Relaxed crystal structures

Cs2HgCl2F2 (I4/mmm), relaxed in r2SCAN+rVV10:
{"group": "I4/mmm", "cell": {"a": 4.87, "c": 15.806}, "sites": [["Cs", "4e", 0, 0, 0.3784], ["Hg", "2a", 0, 0, 0], ["Cl", "4e", 0, 0, 0.1577], ["F", "4c", 0, 0.5, 0]]}

CsCrO3Cl (Pnma), relaxed in r2SCAN+rVV10:
{"group": "Pnma", "cell": {"a": 9.704, "b": 5.909, "c": 8.617}, "sites": [["Cs", "4c", 0.2124, 0.25, 0.1177], ["Cr", "4c", 0.0155, 0.25, 0.7381], ["Cl", "4c", 0.1059, 0.25, 0.5065], ["O", "4c", 0.3514, 0.25, 0.7793], ["O", "8d", 0.0649, 0.0271, 0.8277]]}

CsCrO3Cl (P21/c), relaxed in r2SCAN+rVV10:
{"group": "P2_1/c", "cell": {"a": 8.044, "b": 7.831, "c": 8.23, "beta": 89.73}, "sites": [["Cs", "4e", 0.1881, 0.149, 0.1321], ["Cr", "4e", 0.7738, 0.1344, 0.3723], ["Cl", "4e", 0.5445, 0.281, 0.3618], ["O", "4e", 0.7723, 1.0148, 0.5294], ["O", "4e", 0.9236, 0.2691, 0.3803], ["O", "4e", 0.7916, 1.0196, 0.2123]]}

CsCrO3Cl (P21/c), relaxed in r2SCAN:
{"group": "P2_1/c", "cell": {"a": 8.189, "b": 7.949, "c": 8.407, "beta": 89.6}, "sites": [["Cs", "4e", 0.1875, 0.143, 0.1323], ["Cr", "4e", 0.7767, 0.1265, 0.3733], ["Cl", "4e", 0.5504, 0.2697, 0.3603], ["O", "4e", 0.7724, 0.0077, 0.5263], ["O", "4e", 0.9231, 0.2599, 0.3843], ["O", "4e", 0.797, 0.0142, 0.2163]]}

CsCl2F (R3m), relaxed in r2SCAN+rVV10:
{"group": "R3m", "cell": {"a": 5.909, "c": 10.527}, "sites": [["Cs", "3a", 0, 0, 0], ["F", "3a", 0, 0, 0.277], ["Cl", "3a", 0, 0, 0.4617], ["Cl", "3a", 0, 0, 0.6718]]}
